Relaxed structures: F-43m AlAs(110) on Fm-3m Rb2Se(110)

2 cells of AlAs(110) on 1 of Rb2Se(110), with [001] along [1-10]; the film is strained by −0.3% and −0.3% in the plane and +0.2% along its normal. The learned potential PET-MAD placed the film on the substrate, for up to three pairs of terminations. DFT then relaxed up to 6 Å on each side of the interface, with the rest of the substrate held and the rest of the film rigid, and the same atoms of each slab alone.

The interface (18 Al, 18 As, 14 Rb and 7 Se atoms), relaxed in r2SCAN+rVV10:
57
Lattice="5.6517 0 0 0 7.9927 0 0 0 50.4" pbc="T T F"
Rb 2.819 1.882 7.466
Rb 2.82 6.105 7.465
Se 5.64 7.99 7.673
Se 2.818 3.995 10.222
Rb 5.649 2.016 10.371
Rb 5.647 5.972 10.376
Se 0 0 13.151
Rb 2.826 1.998 13.151
Rb 2.826 5.994 13.151
Rb 0 1.998 15.977
Se 2.826 3.996 15.977
Rb 0 5.994 15.977
Se 0 0 18.803
Rb 2.826 1.998 18.803
Rb 2.826 5.994 18.803
Rb 0.103 2.109 21.501
Se 2.849 3.971 21.559
Rb 5.61 5.98 21.701
Rb 3.195 1.092 23.576
Se 0.434 7.945 24.37
Rb 1.546 4.53 24.844
Al 5.221 0.204 26.601
As 3.777 2.242 26.57
As 3.752 6.231 26.577
Al 4.79 4.246 27.354
As 1.005 0.221 28.619
Al 2.469 2.166 28.64
As 1.094 4.218 28.746
Al 2.474 6.265 28.655
Al 5.293 0.226 30.676
As 3.852 2.213 30.686
Al 5.269 4.218 30.732
As 3.858 6.226 30.696
As 1.042 0.223 32.705
Al 2.458 2.22 32.706
As 1.042 4.219 32.705
Al 2.458 6.217 32.706
Al 5.283 0.222 34.714
As 3.868 2.221 34.713
Al 5.283 4.219 34.714
As 3.868 6.217 34.713
As 1.042 0.223 36.721
Al 2.458 2.22 36.722
As 1.042 4.219 36.721
Al 2.458 6.217 36.722
Al 5.266 0.224 38.705
As 3.839 2.223 38.748
Al 5.266 4.221 38.705
As 3.839 6.219 38.748
As 1.048 0.22 40.709
As 1.048 4.216 40.709
Al 2.471 2.218 40.826
Al 2.471 6.214 40.826
Al 4.85 0.223 42.269
Al 4.85 4.219 42.269
As 3.694 2.218 42.954
As 3.694 6.215 42.954

The strained slab of F-43m AlAs(110) alone (18 Al and 18 As atoms), relaxed in r2SCAN+rVV10:
36
Lattice="5.6517 0 0 0 7.9927 0 0 0 30.24" pbc="T T F"
As 3.696 2.216 6.867
As 3.695 6.212 6.867
Al 4.86 0.217 7.551
Al 4.861 4.214 7.551
Al 2.476 2.216 9.004
Al 2.476 6.213 9.004
As 1.051 0.218 9.113
As 1.052 4.214 9.113
Al 5.272 0.218 11.124
As 3.842 2.216 11.081
Al 5.272 4.215 11.124
As 3.842 6.213 11.08
As 1.042 0.218 13.111
Al 2.458 2.215 13.111
As 1.042 4.214 13.111
Al 2.458 6.212 13.111
Al 5.284 0.217 15.119
As 3.868 2.216 15.119
Al 5.284 4.214 15.119
As 3.868 6.212 15.119
As 1.042 0.218 17.127
Al 2.458 2.215 17.127
As 1.042 4.214 17.127
Al 2.458 6.212 17.127
Al 5.267 0.219 19.11
Al 5.267 4.216 19.11
As 3.839 2.217 19.153
As 3.839 6.214 19.153
As 1.049 0.215 21.114
As 1.049 4.211 21.114
Al 2.471 2.213 21.232
Al 2.471 6.209 21.232
Al 4.851 0.218 22.674
Al 4.851 4.214 22.674
As 3.695 2.213 23.359
As 3.695 6.21 23.359
